Relaxed structures: amorphous Mo73Y27

A learned potential made each cell by melting and quenching, and DFT then relaxed it at 0 K.

A cell of the glass, with its volume free (Mo71Y26), relaxed in r2SCAN:
97
Lattice="12.43 0 0 0 12.43 0 0 0 12.43" pbc="T T T"
Mo 5.204 11.707 0.191
Y 7.789 0.896 0.321
Mo 6.555 7.797 0.326
Mo 2.684 5.366 0.403
Mo 11.056 1.145 0.638
Mo 11.195 6.716 0.687
Mo 9.881 11.262 0.736
Mo 10.136 3.656 0.922
Mo 8.354 5.917 0.87
Mo 9.283 8.473 0.857
Y 1.181 2.612 0.971
Mo 7.341 10.273 1.247
Mo 4.142 3.581 1.323
Mo 11.885 9.884 1.285
Mo 4.701 9.397 1.616
Y 1.753 8.079 1.749
Mo 4.914 1.223 1.99
Mo 0.049 5.295 2.142
Y 2.417 11.675 2.08
Y 7.029 3.811 2.496
Y 4.689 6.459 2.539
Mo 11.814 12.143 2.701
Mo 9.976 4.969 2.99
Mo 5.793 11.373 3.034
Mo 2.275 4.719 3.135
Y 9.047 1.145 3.209
Y 7.655 7.554 3.245
Y 11.284 7.815 3.34
Mo 2.99 2.059 3.581
Y 12.137 2.585 3.642
Y 9.443 10.343 3.66
Mo 3.511 9.204 3.89
Mo 5.823 1.428 4.31
Mo 4.577 3.79 4.55
Mo 1.445 6.743 4.605
Y 0.792 10.221 4.625
Mo 3.932 11.977 4.638
Mo 11.146 0.164 5.218
Mo 12.078 5.133 5.231
Mo 9.692 6.278 5.152
Mo 1.6 0.722 5.345
Mo 3.811 6.231 5.487
Y 5.605 9.24 5.48
Mo 1.929 3.921 5.646
Y 9.646 3.322 5.792
Y 7.794 11.744 6.066
Y 6.747 5.514 6.229
Mo 11.741 7.889 6.27
Mo 3.677 2.116 6.415
Mo 2.631 8.422 6.364
Mo 10.754 10.492 6.645
Y 8.433 8.396 6.841
Mo 0.254 2.41 6.912
Y 6.717 2.353 6.991
Mo 3.102 10.794 6.955
Mo 5.092 12.339 7.097
Mo 0.45 11.946 7.352
Mo 10.075 5.886 7.536
Mo 4.075 4.419 7.651
Mo 4.764 7.216 7.764
Mo 0.785 9.256 7.816
Y 1.189 6.044 7.9
Y 10.02 0.917 8.007
Mo 2.571 0.755 8.219
Mo 6.028 9.958 8.438
Mo 11.287 3.76 8.512
Mo 10.875 8.231 8.649
Mo 2.017 3.22 8.697
Mo 8.658 4.087 8.754
Mo 8.936 10.364 8.859
Mo 4.807 1.976 9.22
Mo 3.458 8.737 9.17
Mo 6.025 4.359 9.378
Mo 11.568 10.801 9.367
Mo 6.843 12.139 9.413
Mo 1.811 10.966 9.659
Mo 4.304 11.511 9.733
Y 6.944 7.249 9.799
Mo 7.687 1.997 9.914
Mo 3.673 6.053 9.977
Y 0.099 1.326 10.058
Y 9.881 6.104 10.656
Mo 9.805 12.239 10.724
Mo 9.994 2.618 10.9
Mo 3.444 3.767 10.851
Y 0.811 8.114 10.889
Y 0.241 4.608 11.148
Mo 10.457 9.339 11.153
Mo 5.443 9.651 11.209
Mo 7.933 10.234 11.235
Y 2.987 0.895 11.597
Mo 7.76 4.082 11.599
Mo 5.608 2.489 11.796
Mo 2.813 10.205 11.902
Mo 5.581 5.414 12.049
Mo 3.891 7.6 11.979
Mo 0.219 11.324 11.969

A cell of the glass, with its volume free (Mo75Y28), relaxed in r2SCAN:
103
Lattice="12.7257 0 0 0 12.7257 0 0 0 12.7257" pbc="T T T"
Mo 2.506 0.227 0.434
Mo 7.668 10.043 0.427
Mo 4.711 4.727 0.633
Y 12.129 1.424 0.745
Y 5.301 11.402 1.071
Y 8.44 0.223 1.15
Mo 2.401 3.473 1.261
Mo 9.809 3.826 1.278
Mo 9.846 9.924 1.447
Y 10.63 6.881 1.505
Y 7.36 6.216 1.586
Y 4.331 7.918 1.699
Y 12.576 11.17 1.73
Mo 2.055 5.717 1.844
Y 4.816 1.821 1.88
Mo 2.824 11.272 2.271
Y 1.035 8.361 2.414
Mo 1.657 1.207 2.622
Mo 7.359 3.247 2.971
Mo 4.862 4.887 3.048
Y 12.561 3.829 3.134
Mo 9.772 2.055 3.253
Y 7.427 9.614 3.282
Mo 10.029 11.861 3.259
Mo 9.478 4.67 3.648
Mo 10.608 9.037 3.742
Mo 12.075 0.793 3.934
Mo 2.862 3.521 3.958
Mo 8.848 7.163 4.146
Mo 2.483 6.38 4.248
Y 7.137 0.251 4.308
Mo 1.422 11.736 4.323
Mo 5.697 7.212 4.36
Mo 3.626 0.729 4.466
Y 4.32 10.363 4.637
Y 11.975 6.526 4.71
Mo 5.395 2.754 4.78
Mo 6.975 5.234 4.892
Mo 11.559 10.849 5.075
Mo 1.542 9.21 5.168
Mo 1.15 1.834 5.375
Mo 10.138 0.546 5.621
Mo 8.631 2.79 5.639
Mo 8.823 10.698 5.757
Mo 11.23 3.398 6.034
Y 4.193 5.266 6.203
Mo 7.301 8.144 6.23
Mo 1.049 4.398 6.313
Mo 9.182 5.597 6.265
Mo 9.908 8.428 6.406
Mo 1.692 6.934 6.51
Mo 4.246 8.22 6.518
Mo 2.779 12.452 6.608
Mo 3.41 2.518 6.721
Mo 6.447 10.626 6.683
Mo 0.053 12.198 6.846
Mo 5.349 0.352 6.854
Mo 12.349 8.894 6.881
Mo 6.554 3.091 6.99
Mo 7.984 0.429 7.227
Mo 11.248 6.096 7.507
Mo 2.097 9.637 7.554
Mo 6.498 5.958 7.673
Mo 10.844 1.489 7.833
Mo 10.478 11.207 7.819
Mo 1.088 1.734 7.896
Mo 4.269 10.582 8.351
Mo 2.474 4.197 8.514
Mo 8.582 7.055 8.492
Mo 8.31 10.111 8.537
Mo 6.164 8.553 8.636
Mo 3.919 7.373 8.734
Y 8.785 3.865 8.784
Mo 4.039 1.01 8.88
Mo 4.997 3.883 8.852
Mo 10.743 8.697 9.085
Mo 1.893 12.036 9.057
Y 12.224 3.827 9.212
Y 0.763 7.048 9.155
Mo 12.678 10.314 9.232
Mo 6.228 11.714 9.324
Mo 8.951 0.293 9.409
Mo 6.523 1.711 9.515
Mo 12.154 0.4 9.719
Mo 10.609 6.266 10.126
Mo 2.413 9.405 10.24
Y 6.43 5.867 10.769
Y 1.88 2.042 10.916
Mo 3.671 11.798 10.945
Y 10.144 2.083 11.22
Y 8.788 8.301 11.345
Y 5.385 9.196 11.307
Mo 7.503 11.962 11.343
Mo 4.452 3.379 11.368
Y 10.46 11.207 11.359
Y 2.919 6.293 11.513
Mo 0.842 11.732 11.464
Mo 5.359 0.877 11.583
Mo 9.55 5.024 11.942
Y 12.511 8.569 11.894
Y 7.242 2.997 12.462
Y 12.587 4.842 12.454
Mo 2.539 10.003 12.667

A cell of the glass, with its volume free (Mo71Y26), relaxed in r2SCAN:
97
Lattice="12.4604 0 0 0 12.4604 0 0 0 12.4604" pbc="T T T"
Y 0.753 4.04 0.04
Mo 3.295 8.983 0.061
Mo 3.111 11.411 0.107
Mo 1.842 1.202 0.248
Y 3.92 3.464 0.242
Y 0.242 10.641 0.242
Mo 7.604 7.068 0.431
Mo 11.907 1.411 0.454
Mo 7.709 11.829 0.661
Mo 4.571 6.644 0.888
Mo 9.139 9.577 1.248
Mo 6.253 4.536 1.291
Y 10.513 6.627 1.441
Y 1.281 7.298 1.448
Y 4.807 0.612 1.73
Y 5.868 9.655 1.862
Y 7.882 2.185 2.226
Y 10.458 12.09 2.392
Mo 8.256 5.207 2.557
Y 11.106 3.662 2.857
Mo 5.982 6.664 2.985
Y 2.386 10.996 3.031
Y 0.994 1.452 3.12
Mo 8.335 7.963 3.125
Y 3.233 4.637 3.263
Y 11.238 9.064 3.464
Y 3.593 8.149 3.856
Mo 8.123 10.565 3.888
Mo 6.799 0.169 4.001
Mo 6.081 4.021 4.084
Mo 0.253 6.185 4.279
Mo 4.173 1.536 4.426
Mo 10.249 6.206 4.602
Mo 5.22 10.986 4.773
Y 9.538 1.113 5.003
Mo 8.576 3.984 4.972
Mo 6.349 8.773 5.143
Mo 0.255 11.068 5.14
Mo 7.588 6.288 5.233
Mo 1.173 3.551 5.273
Mo 1.159 8.475 5.368
Mo 5.043 6.019 5.555
Mo 2.151 0.929 5.713
Mo 8.895 8.567 5.713
Mo 10.31 10.748 5.914
Mo 6.725 2.201 5.956
Mo 11.153 3.936 5.981
Mo 4.001 3.42 6.105
Mo 2.453 5.912 6.155
Mo 2.854 10.694 6.245
Mo 4.859 0.546 6.634
Mo 11.432 8.479 6.592
Mo 12.416 5.995 6.845
Y 11.988 1.197 6.925
Mo 3.78 8.019 6.866
Y 7.656 11.557 6.96
Mo 6.605 4.476 7.2
Mo 9.546 5.924 7.289
Mo 9.238 2.861 7.388
Mo 4.942 10.183 7.429
Mo 0.688 10.976 7.518
Mo 1.825 3.322 7.665
Mo 1.39 8.236 8.01
Y 6.712 7.277 8.107
Mo 2.632 0.755 8.189
Mo 3.982 5.384 8.224
Mo 7.135 1.876 8.487
Mo 10.566 11.577 8.544
Mo 4.648 2.711 8.562
Y 9.159 9.112 8.739
Mo 8.488 4.56 9.118
Mo 11.351 7.036 9.133
Mo 1.542 5.755 9.194
Mo 5.425 12.414 9.194
Y 11.509 3.904 9.261
Mo 3.931 7.652 9.455
Mo 12.026 9.673 9.599
Mo 6.173 9.797 9.632
Mo 9.512 1.33 9.658
Y 2.841 10.507 9.719
Mo 2.603 3.382 10.055
Mo 7.929 11.853 10.106
Y 0.278 0.597 10.156
Y 5.922 5.118 10.577
Mo 8.987 6.681 10.578
Mo 3.502 0.985 10.709
Mo 1.293 8.132 10.783
Mo 10.05 11.071 11.246
Mo 2.948 6.167 11.34
Mo 12.084 6.263 11.309
Y 6.635 1.86 11.443
Mo 5.51 8.086 11.507
Mo 10.788 8.481 11.587
Mo 7.934 9.393 11.588
Mo 5.484 11.159 11.681
Y 9.39 4.062 12.089
Mo 9.519 0.906 12.177

A cell of the glass, with its volume free (Mo75Y28), relaxed in r2SCAN:
103
Lattice="12.7412 0 0 0 12.7412 0 0 0 12.7412" pbc="T T T"
Mo 10.483 9.812 0.02
Y 7.394 10.342 0.001
Y 4.17 2.455 0.145
Mo 1.552 6.584 0.312
Mo 8.887 7.909 0.445
Mo 0.046 8.679 0.378
Mo 0.942 1.775 0.52
Mo 10.476 1.852 0.49
Mo 7.351 2.731 0.498
Y 4.565 11.95 0.506
Mo 7.708 0.468 0.642
Mo 6.448 7.125 0.809
Mo 3.888 5.564 0.889
Y 9.309 4.926 1.144
Y 3.637 8.586 1.282
Mo 1.542 3.973 1.4
Mo 6.082 4.684 1.501
Mo 9.754 12.043 1.537
Mo 12.192 5.883 1.984
Y 1.714 11.255 2.22
Mo 11.853 3.13 2.396
Mo 10.596 7.734 2.487
Mo 6.255 9.143 2.456
Mo 11.547 10.473 2.533
Mo 11.855 0.563 2.554
Mo 2.082 6.39 2.938
Mo 0.605 8.544 2.911
Mo 8.892 9.556 2.921
Mo 7.406 11.523 3.035
Y 5.94 1.526 3.08
Mo 7.971 6.879 3.053
Y 9.213 2.065 3.293
Y 1.885 1.348 3.505
Y 3.732 3.816 3.546
Mo 7.46 4.468 3.772
Y 5.106 6.439 3.888
Mo 0.62 4.333 4.015
Mo 10.449 5.067 4.229
Mo 9.711 11.999 4.259
Y 4.751 11.456 4.523
Mo 12.235 6.904 4.601
Y 3.176 8.77 4.77
Mo 6.667 8.562 5.012
Mo 11.195 9.644 5.029
Mo 12.223 12.366 4.993
Mo 0.891 10.298 5.075
Mo 9.504 7.807 5.209
Mo 2.203 5.891 5.446
Mo 12.198 2.235 5.509
Mo 4.329 1.658 5.756
Mo 6.102 3.358 5.759
Mo 7.694 5.928 5.802
Mo 8.345 10.215 5.764
Mo 2.014 3.05 6.11
Mo 9.051 3.731 6.154
Y 7.222 0.378 6.288
Mo 9.939 1.359 6.256
Mo 12.415 4.667 6.55
Mo 3.946 4.494 6.732
Y 2.186 12.733 6.696
Mo 5.896 10.05 6.924
Mo 10.133 11.649 7
Mo 10.369 6.125 7.076
Y 4.657 7.228 7.323
Y 0.418 7.616 7.436
Mo 12.628 10.615 7.481
Mo 12.074 0.635 7.804
Mo 6.408 4.816 7.829
Mo 10.436 9.246 7.757
Y 7.807 7.881 8.043
Mo 5.129 12.044 7.983
Y 2.825 9.831 8.13
Mo 10.771 3.165 8.186
Mo 0.853 2.641 8.346
Mo 7.829 2.712 8.255
Mo 1.872 5.048 8.272
Y 4.168 2.356 8.719
Mo 8.184 11.074 8.7
Mo 9.394 0.738 8.935
Mo 8.894 4.946 8.962
Mo 12.164 5.034 9.412
Mo 10.621 7.18 9.531
Mo 0.855 12.087 9.483
Mo 10.975 11.422 9.751
Mo 3.673 12.275 9.854
Y 5.741 9.724 10.021
Mo 12.272 9.235 10.27
Mo 9.285 9.293 10.423
Y 6.509 0.605 10.49
Mo 0.74 6.99 10.584
Y 11.97 1.88 10.671
Y 3.918 6.806 10.709
Y 2.081 4.02 11.047
Y 6.518 4.562 11.046
Mo 8.175 7.093 10.984
Mo 8.912 2.391 11.117
Mo 10.197 4.599 11.055
Mo 2.159 0.814 11.154
Y 2.27 9.975 11.331
Mo 9.389 12.458 11.484
Mo 11.198 6.891 12.115
Y 12.448 11.916 12.46
Mo 12.28 4.401 12.59

A cell of the glass, with its volume free (Mo71Y26), relaxed in r2SCAN:
97
Lattice="12.466 0 0 0 12.466 0 0 0 12.466" pbc="T T T"
Mo 2.603 1.329 0.102
Mo 8.718 9.05 0.127
Mo 4.894 12.121 0.148
Mo 5.74 9.014 0.347
Y 11.969 9.164 0.339
Mo 10.071 1.619 0.653
Mo 5.103 2.641 0.747
Mo 1.454 5.375 0.715
Mo 9.559 11.574 0.669
Mo 9.902 6.687 1.047
Mo 2.041 11.239 1.087
Mo 11.084 4.179 1.459
Y 4.883 5.813 1.459
Mo 7.192 10.483 1.84
Mo 2.524 3.422 1.875
Y 7.912 4.203 1.917
Y 2.665 8.167 1.928
Mo 0.554 1.483 1.971
Mo 7.617 7.395 2.012
Mo 11.661 11.779 2.13
Mo 4.364 10.92 2.303
Mo 3.616 1.06 2.367
Y 6.876 0.975 2.51
Mo 12.216 6.865 2.594
Mo 5.704 8.605 3.14
Y 9.699 9.176 3.216
Mo 0.535 9.779 3.289
Mo 0.104 4.445 3.413
Mo 8.969 11.832 3.421
Y 10.405 2.092 3.501
Mo 2.353 5.451 3.52
Mo 1.831 11.908 3.58
Mo 10.126 6.073 3.743
Y 5.096 3.61 3.96
Mo 7.015 6.359 4.283
Mo 4.578 0.137 4.524
Mo 4.32 6.855 4.458
Mo 6.533 10.845 4.522
Mo 3.722 9.748 4.606
Y 1.936 2.34 4.748
Mo 1.649 7.612 4.768
Y 11.585 11.936 5.215
Mo 11.645 8.451 5.258
Y 8.537 4.154 5.558
Y 8.054 0.827 5.741
Mo 11.879 5.997 5.662
Mo 6.385 8.488 5.844
Mo 8.938 7.11 5.968
Mo 1.421 10.101 6.035
Mo 2.814 12.307 6.214
Y 8.966 10.177 6.494
Y 2.578 5.202 6.574
Mo 3.619 8.26 6.666
Mo 5.094 10.901 6.704
Y 5.226 2.076 6.787
Y 11.869 3.041 6.849
Y 5.88 5.765 7.188
Mo 0.92 7.675 7.452
Mo 10.743 7.898 7.771
Mo 12.082 10.07 7.829
Mo 2.411 2.59 7.856
Y 0.625 0.187 8.264
Mo 8.198 7.889 8.343
Mo 5.616 8.848 8.305
Mo 2.798 10.218 8.324
Mo 10.218 0.899 8.485
Y 10.162 5.22 8.526
Mo 3.847 0.516 8.564
Y 7.057 11.913 8.886
Y 7.595 2.79 8.981
Mo 2.741 7.705 9.094
Mo 4.348 3.654 9.336
Y 1.109 5.009 9.6
Mo 7.3 5.765 9.759
Mo 12.204 7.853 9.906
Mo 11.606 2.482 9.983
Y 9.986 10.348 10.007
Mo 1.915 2.137 10.203
Mo 1.076 9.953 10.18
Mo 4.998 10.534 10.281
Mo 7.155 8.847 10.512
Mo 2.718 11.959 10.604
Mo 9.281 0.88 10.726
Mo 4.942 1.504 10.705
Y 4.66 6.8 10.722
Mo 9.748 7.29 10.725
Mo 6.123 4.145 11.408
Y 9.413 4.102 11.462
Mo 1.742 7.347 11.542
Y 12.266 0.038 11.613
Mo 3.258 3.949 11.693
Mo 3.247 9.578 11.84
Mo 7.277 11.41 11.824
Mo 11.734 6.013 11.917
Mo 7.359 1.628 12.006
Mo 7.413 6.581 12.105
Mo 0.292 3.123 12.22

A cell of the glass, with its volume free (Mo75Y28), relaxed in r2SCAN:
103
Lattice="12.7056 0 0 0 12.7056 0 0 0 12.7056" pbc="T T T"
Y 11.685 3.942 0.252
Mo 7.626 0.85 0.377
Y 4.309 0.718 0.637
Mo 10.383 0.805 0.613
Y 3.254 7.841 0.572
Mo 2.209 11.193 0.586
Mo 12.046 7.173 0.731
Y 2.9 4.106 0.874
Mo 5.842 5.664 0.995
Mo 0.192 0.008 1.105
Y 8.627 3.82 1.089
Mo 8.852 11.205 1.204
Mo 8.197 7.029 1.65
Mo 4.707 10.446 1.697
Mo 10.175 8.707 2.018
Mo 7.3 9.391 2.164
Y 0.422 9.575 2.242
Mo 1.151 6.148 2.304
Mo 5.148 3.608 2.452
Mo 10.749 5.801 2.539
Mo 10.935 11.602 2.626
Mo 6.593 12.027 2.581
Mo 5.485 7.707 2.651
Mo 1.43 1.519 2.754
Mo 6.845 1.936 2.77
Mo 11.611 1.931 2.844
Mo 9.006 0.798 2.911
Mo 2.598 11.524 3.037
Mo 3.891 5.659 3.294
Mo 0.028 4.246 3.432
Y 7.202 5.203 3.872
Y 2.794 8.479 3.924
Y 4.302 1.015 4.048
Mo 12.399 7.379 4.045
Mo 2.494 3.462 4.058
Mo 8.68 10.628 4.144
Mo 0.345 12.282 4.125
Mo 9.604 7.715 4.292
Mo 7.105 7.957 4.613
Y 9.735 3.428 4.73
Mo 11.125 10.067 4.734
Y 5.367 10.433 4.711
Mo 10.596 0.308 4.932
Mo 1.94 5.358 5.372
Mo 4.561 6.896 5.407
Mo 0.898 10.001 5.523
Mo 11.631 5.651 5.593
Y 7.622 0.748 5.72
Y 5.24 3.825 5.892
Y 0.101 2.512 6.023
Mo 8.764 6.261 6.287
Mo 1.25 7.572 6.414
Y 2.397 12.607 6.438
Mo 9.757 11.22 6.767
Mo 12.204 11.844 6.763
Mo 2.681 3.057 7.143
Mo 6.247 6.561 7.116
Y 7.516 9.392 7.134
Y 11.071 8.334 7.269
Mo 7.997 4.16 7.446
Y 3.782 9.166 7.511
Mo 10.426 4.773 7.777
Mo 0.38 5.294 7.768
Y 5.557 12.212 7.944
Y 10.248 1.535 7.962
Y 3.373 5.771 8.209
Mo 1.212 10.365 8.522
Mo 4.907 2.775 8.597
Mo 8.373 12.204 8.741
Mo 0.779 7.828 8.845
Mo 7.382 2.033 8.93
Mo 0.348 0.717 9.016
Mo 1.281 3.299 9.185
Mo 6.23 4.894 9.214
Mo 11.617 11.226 9.233
Y 8.583 7.055 9.297
Mo 9.454 9.919 9.591
Y 3.278 0.752 9.803
Mo 11.535 3.397 9.82
Mo 5.55 7.853 9.845
Mo 6.933 10.105 10.055
Mo 11.369 5.944 10.153
Mo 2.98 8.096 10.162
Mo 9.019 4.216 10.272
Mo 3.532 3.628 10.502
Mo 11.455 8.283 10.51
Mo 6.497 0.286 10.688
Mo 11.431 0.679 11.024
Mo 9 1.896 10.994
Y 4.161 10.598 10.96
Mo 4.634 5.81 11.115
Mo 1.084 11.893 11.098
Y 1.342 5.805 11.196
Mo 9.078 11.861 11.221
Mo 1.23 9.369 11.266
Y 6.119 3.144 11.777
Mo 7.354 6.083 11.75
Y 1.221 1.963 11.959
Mo 8.614 8.894 12.155
Mo 9.899 6.51 12.328
Mo 6.198 8.372 12.416
Y 11.41 10.461 12.378
Mo 6.626 11.017 12.59
